Relaxed crystal structures

AgIr(SO4)2 (C2/m), relaxed in r2SCAN:
{"group": "C2/m", "cell": {"a": 7.972, "b": 5.162, "c": 7.334, "beta": 93.27}, "sites": [["Ag", "2a", 0, 0, 0], ["Ir", "2c", 0, 0, 0.5], ["S", "4i", 0.3668, 0, 0.7143], ["O", "4i", 0.2544, 0, 0.5464], ["O", "4i", 0.2887, 0, 0.8864], ["O", "8j", 0.0207, 0.2643, 0.2932]]}

BeSO4 (Cc), relaxed in r2SCAN:
{"group": "Cc", "cell": {"a": 4.541, "b": 8.173, "c": 7.722, "beta": 90.09}, "sites": [["Be", "4a", 0, 0.1622, 0.125], ["S", "4a", -0.0009, 0.8364, -0.0014], ["O", "4a", 0.1362, 0.9913, 0.0543], ["O", "4a", 0.8792, 0.8499, 0.822], ["O", "4a", 0.2239, 0.7071, 1.0012], ["O", "4a", 0.756, 0.7989, 0.1179]]}

BeSO4 (Cc), relaxed in PBE0:
{"group": "Cc", "cell": {"a": 4.6, "b": 8.229, "c": 7.76, "beta": 90.05}, "sites": [["Be", "4a", 0, 0.1628, 0.125], ["S", "4a", -0.0008, 0.8359, 0.9991], ["O", "4a", 0.1253, 0.9909, 0.0552], ["O", "4a", 0.8883, 0.8475, 0.8225], ["O", "4a", 0.2252, 0.7109, 0.0052], ["O", "4a", 0.7574, 0.7957, 0.114]]}

BeSO4 (Pc), relaxed in PBE0:
{"group": "Pn", "cell": {"a": 4.674, "b": 4.737, "c": 6.455, "beta": 89.97}, "sites": [["Be", "2a", 0.5, 0.6997, 0.875], ["S", "2a", 0.0008, 0.8004, 0.1248], ["O", "2a", 0.9359, 0.0934, 0.1806], ["O", "2a", 0.9301, 0.62, 0.3021], ["O", "2a", 0.3054, 0.7716, 0.075], ["O", "2a", 0.8333, 0.7242, 0.9415]]}

LiBS2O8 (C2), relaxed in r2SCAN:
{"group": "C2", "cell": {"a": 6.287, "b": 6.564, "c": 6.767, "beta": 90.78}, "sites": [["B", "2a", 0, 0, 0], ["Li", "2b", 0, 0.5154, 0.5], ["S", "4c", 0.2266, 0.2729, 0.2246], ["O", "4c", 0.1874, 0.123, 0.0541], ["O", "4c", 0.4389, 0.3713, 0.1689], ["O", "4c", 0.2628, 0.1681, 0.4082], ["O", "4c", 0.0581, 0.4198, 0.231]]}

MgBe(SO4)2 (C2), relaxed in r2SCAN:
{"group": "C2", "cell": {"a": 6.75, "b": 6.962, "c": 6.913, "beta": 90.16}, "sites": [["Be", "2a", 0, 0, 0], ["Mg", "2b", 0, 0.5204, 0.5], ["S", "4c", 0.2363, 0.2651, 0.2263], ["O", "4c", 0.1869, 0.1307, 0.0687], ["O", "4c", 0.4223, 0.366, 0.1767], ["O", "4c", 0.2701, 0.1617, 0.4098], ["O", "4c", 0.0732, 0.4014, 0.2556]]}
